Relaxed structures: I4/mcm CuAl2(101) on I4/m Ti5Te4(110)

5 cells of CuAl2(101) on 4 of Ti5Te4(110), with [10-1] along [1-1-1]; the film is strained by −3.1% and −3.5% in the plane and +4.0% along its normal. The learned potential PET-MAD placed the film on the substrate, for up to three pairs of terminations. DFT then relaxed up to 6 Å on each side of the interface, with the rest of the substrate held and the rest of the film rigid, and the same atoms of each slab alone.

The interface (70 Al, 35 Cu, 32 Te and 40 Ti atoms), relaxed in r2SCAN+rVV10:
177
Lattice="-1.8688 7.1785 0 -13.0818 -7.1785 0 0 0 40.32" pbc="T T F"
Te -11.214 -1.585 7.036
Te -7.476 -1.585 7.036
Te -3.739 -1.585 7.036
Te -1.87 5.594 7.036
Ti -13.084 0.383 7.56
Ti -9.346 0.383 7.56
Ti -5.609 0.383 7.56
Ti -1.871 0.383 7.56
Te -13.083 -4.78 7.818
Te -9.345 -4.78 7.818
Te -7.476 2.398 7.818
Te -3.739 2.398 7.818
Ti -13.081 -2.29 9.009
Ti -9.343 -2.29 9.009
Ti -5.606 -2.29 9.009
Ti -3.737 4.888 9.009
Ti -11.214 -0.035 9.523
Ti -7.476 -0.035 9.523
Ti -3.738 -0.035 9.523
Ti -1.87 7.144 9.523
Ti -11.212 -4.959 9.893
Ti -9.343 2.22 9.893
Ti -5.606 2.22 9.893
Ti -1.868 2.22 9.893
Te -11.213 -2.454 11.069
Te -7.476 -2.454 11.069
Te -5.607 4.725 11.069
Te -1.869 4.724 11.069
Ti -13.082 -0.454 11.684
Ti -9.344 -0.454 11.684
Ti -5.606 -0.454 11.684
Ti -1.869 -0.454 11.684
Te -13.082 -5.589 11.885
Te -11.213 1.59 11.885
Te -7.475 1.59 11.885
Te -3.738 1.59 11.885
Te -13.082 -1.59 14.217
Te -9.344 -1.59 14.217
Te -5.606 -1.59 14.217
Te -3.738 5.589 14.217
Ti -13.082 -6.724 14.418
Ti -11.213 0.455 14.418
Ti -7.475 0.455 14.418
Ti -3.738 0.455 14.418
Te -11.229 -4.759 15.024
Te -9.326 2.424 14.994
Te -5.613 2.425 15.043
Te -1.876 2.43 15.043
Ti -11.202 -2.231 16.184
Ti -7.475 -2.236 16.163
Ti -5.601 4.968 16.192
Ti -1.883 4.967 16.19
Ti -13.039 -0.015 16.627
Ti -9.308 -0.016 16.609
Ti -1.912 0.011 16.633
Ti -5.624 0.011 16.676
Ti -9.322 -4.928 16.992
Ti -13.083 -4.977 17.072
Ti -7.498 2.229 17.057
Ti -3.76 2.277 17.053
Te -13.075 -2.454 18.22
Te -9.314 -2.444 18.196
Te -5.64 -2.431 18.209
Te -3.74 4.818 18.23
Ti -11.21 -0.513 18.86
Ti -14.834 -0.432 18.855
Te -11.144 -5.531 18.976
Ti -7.498 -0.483 19.034
Te -1.914 1.543 19.031
Te -9.391 1.557 18.956
Ti -3.898 -0.505 19.086
Te -5.627 1.659 19.069
Cu -9.153 -2.441 21.047
Al -11.559 -1.9 21.21
Al -5.961 -0.666 21.249
Cu -12.853 0.244 21.238
Al -9.228 3.118 21.211
Al -0.341 0.833 21.295
Al -4.013 4 21.255
Cu -7.142 1.691 21.381
Cu -1.765 3.074 21.391
Cu -3.56 -1.212 21.503
Al -14.469 -1.71 21.577
Al -8.757 -0.153 21.709
Al -10.656 -4.461 21.804
Al -3.321 1.158 21.777
Al -6.87 4.057 21.967
Al -10.951 0.728 22.945
Al -12.867 -3.589 22.998
Al -1.579 -0.781 23.121
Al -7.255 -2.118 23.156
Al -5.325 2.15 23.169
Cu -8.77 -3.991 23.289
Cu -12.57 -1.144 23.338
Cu -1.34 1.691 23.34
Cu -6.896 0.283 23.411
Cu -5.036 4.604 23.497
Al -12.054 -6.327 23.629
Al -10.225 -2.025 23.592
Al -8.393 2.189 23.639
Al -2.725 3.7 23.733
Al -4.619 -0.62 23.769
Al -10.68 -4.475 24.912
Al -14.411 -1.603 24.986
Al -8.847 -0.222 24.978
Al -3.202 1.251 25
Al -6.995 4.057 24.989
Cu -12.122 -2.512 25.291
Cu -6.529 -1.091 25.347
Cu -0.903 0.376 25.308
Cu -10.263 1.783 25.28
Cu -4.659 3.224 25.359
Al -13.716 -4.377 25.582
Al -8.145 -2.967 25.616
Al -11.87 -0.07 25.557
Al -6.249 1.333 25.653
Al -4.36 5.665 25.67
Al -12.111 -6.311 26.934
Al -10.242 -2.004 26.934
Al -4.635 -0.569 26.934
Al -8.373 2.303 26.934
Al -2.766 3.739 26.934
Cu -11.818 -3.885 27.237
Cu -6.211 -2.45 27.237
Cu -9.949 0.422 27.237
Cu -4.342 1.858 27.237
Cu -2.474 6.165 27.237
Al -9.518 -4.773 27.538
Al -13.256 -1.902 27.538
Al -7.649 -0.466 27.538
Al -2.043 0.969 27.538
Al -5.781 3.841 27.538
Al -13.702 -4.384 28.904
Al -8.096 -2.949 28.904
Al -11.833 -0.077 28.904
Al -6.227 1.358 28.904
Al -4.358 5.665 28.904
Cu -11.406 -5.265 29.167
Cu -9.537 -0.958 29.167
Cu -3.931 0.478 29.167
Cu -7.668 3.349 29.167
Cu -2.062 4.785 29.167
Al -11.116 -2.838 29.483
Al -5.509 -1.402 29.483
Al -14.853 0.034 29.483
Al -9.247 1.469 29.483
Al -3.64 2.905 29.483
Al -9.518 -4.766 30.799
Al -13.256 -1.894 30.799
Al -7.649 -0.459 30.799
Al -2.043 0.977 30.799
Al -5.78 3.848 30.799
Cu -9.198 -2.364 31.105
Cu -3.591 -0.928 31.105
Cu -12.935 0.508 31.105
Cu -7.329 1.943 31.105
Cu -1.722 3.379 31.105
Al -12.49 -4.673 31.478
Al -6.883 -3.238 31.478
Al -10.621 -0.366 31.478
Al -5.014 1.069 31.478
Al -3.146 5.376 31.478
Al -10.985 -2.852 32.886
Al -5.378 -1.416 32.886
Al -14.722 0.019 32.886
Al -9.116 1.455 32.886
Al -3.509 2.891 32.886
Cu -8.756 -3.812 33.134
Cu -12.494 -0.941 33.134
Cu -6.887 0.495 33.134
Cu -1.281 1.931 33.134
Cu -5.019 4.802 33.134
Al -13.938 -2.854 33.3
Al -8.332 -1.418 33.3
Al -2.725 0.018 33.3
Al -12.069 1.453 33.3
Al -6.463 2.889 33.3

The strained slab of I4/mcm CuAl2(101) alone (70 Al and 35 Cu atoms), relaxed in r2SCAN+rVV10:
105
Lattice="-1.8688 7.1785 0 -13.0818 -7.1785 0 0 0 25.6" pbc="T T F"
Al -13.197 -6.053 6.737
Al -11.329 -1.746 6.737
Al -5.722 -0.309 6.737
Al -9.461 2.56 6.737
Al -3.853 3.998 6.737
Cu -9.082 -2.663 6.964
Cu -3.475 -1.227 6.964
Cu -12.819 0.208 6.964
Cu -7.213 1.644 6.964
Cu -1.606 3.08 6.964
Al -10.606 -4.571 7.27
Al -14.344 -1.7 7.27
Al -8.738 -0.264 7.27
Al -3.131 1.172 7.27
Al -6.869 4.043 7.27
Al -12.774 -3.652 8.596
Al -7.167 -2.216 8.596
Al -1.561 -0.78 8.596
Al -10.905 0.655 8.596
Al -5.298 2.091 8.595
Cu -8.756 -4.087 8.971
Cu -12.493 -1.216 8.971
Cu -6.887 0.22 8.971
Cu -1.28 1.655 8.971
Cu -5.018 4.527 8.971
Al -12.065 -6.427 9.248
Al -10.197 -2.12 9.248
Al -4.59 -0.684 9.248
Al -8.328 2.187 9.248
Al -2.721 3.623 9.248
Al -10.671 -4.563 10.53
Al -14.408 -1.692 10.53
Al -8.802 -0.256 10.53
Al -3.195 1.18 10.53
Al -6.933 4.051 10.53
Cu -12.101 -2.58 10.891
Cu -6.495 -1.145 10.891
Cu -0.889 0.291 10.891
Cu -10.233 1.727 10.891
Cu -4.626 3.162 10.891
Al -13.696 -4.453 11.169
Al -8.089 -3.017 11.169
Al -11.827 -0.146 11.169
Al -6.22 1.29 11.169
Al -4.351 5.597 11.169
Al -12.09 -6.387 12.494
Al -10.222 -2.079 12.494
Al -4.615 -0.644 12.494
Al -8.353 2.228 12.494
Al -2.746 3.663 12.494
Cu -11.798 -3.961 12.797
Cu -6.191 -2.525 12.797
Cu -9.929 0.347 12.797
Cu -4.322 1.782 12.797
Cu -2.454 6.089 12.797
Al -9.498 -4.849 13.098
Al -13.236 -1.977 13.098
Al -7.629 -0.542 13.098
Al -2.023 0.894 13.098
Al -5.76 3.766 13.098
Al -13.682 -4.46 14.463
Al -8.076 -3.024 14.463
Al -11.813 -0.153 14.463
Al -6.207 1.283 14.463
Al -4.338 5.59 14.463
Cu -11.386 -5.34 14.726
Cu -9.517 -1.033 14.726
Cu -3.91 0.403 14.726
Cu -7.648 3.274 14.726
Cu -2.042 4.71 14.726
Al -11.096 -2.913 15.042
Al -5.489 -1.477 15.042
Al -14.833 -0.041 15.042
Al -9.227 1.394 15.042
Al -3.62 2.83 15.042
Al -9.498 -4.841 16.359
Al -13.235 -1.97 16.359
Al -7.629 -0.534 16.359
Al -2.022 0.902 16.359
Al -5.76 3.773 16.359
Cu -9.178 -2.439 16.665
Cu -3.571 -1.003 16.665
Cu -12.915 0.433 16.665
Cu -7.309 1.868 16.665
Cu -1.702 3.304 16.665
Al -12.47 -4.749 17.038
Al -6.863 -3.313 17.038
Al -10.601 -0.442 17.038
Al -4.994 0.994 17.038
Al -3.125 5.301 17.038
Al -10.964 -2.927 18.446
Al -5.358 -1.492 18.446
Al -14.702 -0.056 18.446
Al -9.096 1.38 18.446
Al -3.489 2.816 18.446
Cu -8.736 -3.887 18.694
Cu -12.474 -1.016 18.694
Cu -6.867 0.42 18.694
Cu -1.261 1.855 18.694
Cu -4.999 4.727 18.694
Al -13.918 -2.929 18.86
Al -8.312 -1.493 18.86
Al -2.705 -0.057 18.86
Al -12.049 1.378 18.86
Al -6.443 2.814 18.86
